Relaxed structures from a DFT study of Cu on Nb's site in Nb (Im-3m)

They can include metastable forms and reference structures, such as a clean host or a free molecule. Learned potentials proposed many of the starting structures, and made any amorphous part.

A periodic cell (CuNb215), relaxed in r2SCAN:
216
Lattice="-9.9131 9.9131 9.9131 9.9131 -9.9131 9.9131 9.9131 9.9131 -9.9131" pbc="T T T"
Nb 8.272 8.272 -8.272
Nb 6.605 6.605 -6.605
Nb 9.913 6.618 -6.618
Nb 6.618 9.913 -6.618
Nb 4.957 4.957 -4.957
Nb 8.262 4.96 -4.96
Nb 11.565 4.96 -4.96
Nb 4.96 8.262 -4.96
Nb 8.266 8.266 -4.978
Nb 4.96 11.565 -4.96
Nb 3.308 3.308 -3.308
Nb 6.606 3.302 -3.302
Nb 9.913 3.303 -3.303
Nb 13.22 3.302 -3.302
Nb 3.302 6.606 -3.302
Nb 6.611 6.611 -3.307
Nb 9.913 6.611 -3.31
Nb 3.303 9.913 -3.303
Nb 6.611 9.913 -3.31
Nb 3.302 13.22 -3.302
Nb 8.256 1.653 -1.653
Nb 11.57 1.653 -1.653
Nb 4.954 4.954 -1.652
Nb 8.26 4.957 -1.653
Nb 11.566 4.957 -1.653
Nb 1.653 8.256 -1.653
Nb 4.957 8.26 -1.653
Nb 8.26 8.26 -1.657
Nb 1.653 11.57 -1.653
Nb 4.957 11.566 -1.653
Nb 1.641 1.641 -1.641
Nb 4.935 1.648 -1.648
Nb 14.891 1.648 -1.648
Nb 1.648 4.935 -1.648
Nb 1.648 14.891 -1.648
Cu 0 0 0
Nb 3.281 0 0
Nb 6.616 0 0
Nb 9.913 0 0
Nb 13.21 0 0
Nb 16.546 0 0
Nb 0 3.281 0
Nb 3.295 3.295 0
Nb 6.603 3.302 0
Nb 9.913 3.305 0
Nb 13.223 3.302 0
Nb 0 6.616 0
Nb 3.302 6.603 0
Nb 6.61 6.61 0
Nb 9.913 6.608 0
Nb 0 9.913 0
Nb 3.305 9.913 0
Nb 6.608 9.913 0
Nb 0 13.21 0
Nb 3.302 13.223 0
Nb 0 16.546 0
Nb 1.641 -1.641 1.641
Nb 4.935 -1.648 1.648
Nb 14.891 -1.648 1.648
Nb -1.641 1.641 1.641
Nb 1.641 1.641 1.641
Nb 4.935 1.648 1.648
Nb 14.891 1.648 1.648
Nb -1.648 4.935 1.648
Nb 1.648 4.935 1.648
Nb -1.648 14.891 1.648
Nb 1.648 14.891 1.648
Nb 8.256 -1.653 1.653
Nb 11.57 -1.653 1.653
Nb 8.256 1.653 1.653
Nb 11.57 1.653 1.653
Nb 4.954 4.954 1.652
Nb 8.26 4.957 1.653
Nb 11.566 4.957 1.653
Nb -1.653 8.256 1.653
Nb 1.653 8.256 1.653
Nb 4.957 8.26 1.653
Nb 8.26 8.26 1.657
Nb -1.653 11.57 1.653
Nb 1.653 11.57 1.653
Nb 4.957 11.566 1.653
Nb 3.308 -3.308 3.308
Nb 6.606 -3.302 3.302
Nb 9.913 -3.303 3.303
Nb 13.22 -3.302 3.302
Nb 0 0 3.281
Nb 3.295 0 3.295
Nb 6.603 0 3.302
Nb 9.913 0 3.305
Nb 13.223 0 3.302
Nb -3.308 3.308 3.308
Nb 0 3.295 3.295
Nb 3.308 3.308 3.308
Nb 6.606 3.302 3.302
Nb 9.913 3.303 3.303
Nb 13.22 3.302 3.302
Nb -3.302 6.606 3.302
Nb 0 6.603 3.302
Nb 3.302 6.606 3.302
Nb 6.611 6.611 3.307
Nb 9.913 6.611 3.31
Nb -3.303 9.913 3.303
Nb 0 9.913 3.305
Nb 3.303 9.913 3.303
Nb 6.611 9.913 3.31
Nb -3.302 13.22 3.302
Nb 0 13.223 3.302
Nb 3.302 13.22 3.302
Nb 1.648 -1.648 4.935
Nb -1.648 1.648 4.935
Nb 1.648 1.648 4.935
Nb 4.957 -4.957 4.957
Nb 8.262 -4.96 4.96
Nb 11.565 -4.96 4.96
Nb 4.954 -1.652 4.954
Nb 8.26 -1.653 4.957
Nb 11.566 -1.653 4.957
Nb 4.954 1.652 4.954
Nb 8.26 1.653 4.957
Nb 11.566 1.653 4.957
Nb -4.957 4.957 4.957
Nb -1.652 4.954 4.954
Nb 1.652 4.954 4.954
Nb 4.957 4.957 4.957
Nb 8.262 4.96 4.96
Nb 11.565 4.96 4.96
Nb -4.96 8.262 4.96
Nb -1.653 8.26 4.957
Nb 1.653 8.26 4.957
Nb 4.96 8.262 4.96
Nb 8.266 8.266 4.978
Nb -4.96 11.565 4.96
Nb -1.653 11.566 4.957
Nb 1.653 11.566 4.957
Nb 4.96 11.565 4.96
Nb 6.605 -6.605 6.605
Nb 9.913 -6.618 6.618
Nb 3.302 -3.302 6.606
Nb 6.611 -3.307 6.611
Nb 9.913 -3.31 6.611
Nb 0 0 6.616
Nb 3.302 0 6.603
Nb 6.61 0 6.61
Nb 9.913 0 6.608
Nb -3.302 3.302 6.606
Nb 0 3.302 6.603
Nb 3.302 3.302 6.606
Nb 6.611 3.307 6.611
Nb 9.913 3.31 6.611
Nb -6.605 6.605 6.605
Nb -3.307 6.611 6.611
Nb 0 6.61 6.61
Nb 3.307 6.611 6.611
Nb 6.605 6.605 6.605
Nb 9.913 6.618 6.618
Nb -6.618 9.913 6.618
Nb -3.31 9.913 6.611
Nb 0 9.913 6.608
Nb 3.31 9.913 6.611
Nb 6.618 9.913 6.618
Nb 8.272 -8.272 8.272
Nb 4.96 -4.96 8.262
Nb 8.266 -4.978 8.266
Nb 1.653 -1.653 8.256
Nb 4.957 -1.653 8.26
Nb 8.26 -1.657 8.26
Nb -1.653 1.653 8.256
Nb 1.653 1.653 8.256
Nb 4.957 1.653 8.26
Nb 8.26 1.657 8.26
Nb -4.96 4.96 8.262
Nb -1.653 4.957 8.26
Nb 1.653 4.957 8.26
Nb 4.96 4.96 8.262
Nb 8.266 4.978 8.266
Nb -8.272 8.272 8.272
Nb -4.978 8.266 8.266
Nb -1.657 8.26 8.26
Nb 1.657 8.26 8.26
Nb 4.978 8.266 8.266
Nb 8.272 8.272 8.272
Nb 6.618 -6.618 9.913
Nb 3.303 -3.303 9.913
Nb 6.611 -3.31 9.913
Nb 0 0 9.913
Nb 3.305 0 9.913
Nb 6.608 0 9.913
Nb -3.303 3.303 9.913
Nb 0 3.305 9.913
Nb 3.303 3.303 9.913
Nb 6.611 3.31 9.913
Nb -6.618 6.618 9.913
Nb -3.31 6.611 9.913
Nb 0 6.608 9.913
Nb 3.31 6.611 9.913
Nb 6.618 6.618 9.913
Nb 4.96 -4.96 11.565
Nb 1.653 -1.653 11.57
Nb 4.957 -1.653 11.566
Nb -1.653 1.653 11.57
Nb 1.653 1.653 11.57
Nb 4.957 1.653 11.566
Nb -4.96 4.96 11.565
Nb -1.653 4.957 11.566
Nb 1.653 4.957 11.566
Nb 4.96 4.96 11.565
Nb 3.302 -3.302 13.22
Nb 0 0 13.21
Nb 3.302 0 13.223
Nb -3.302 3.302 13.22
Nb 0 3.302 13.223
Nb 3.302 3.302 13.22
Nb 1.648 -1.648 14.891
Nb -1.648 1.648 14.891
Nb 1.648 1.648 14.891
Nb 0 0 16.546
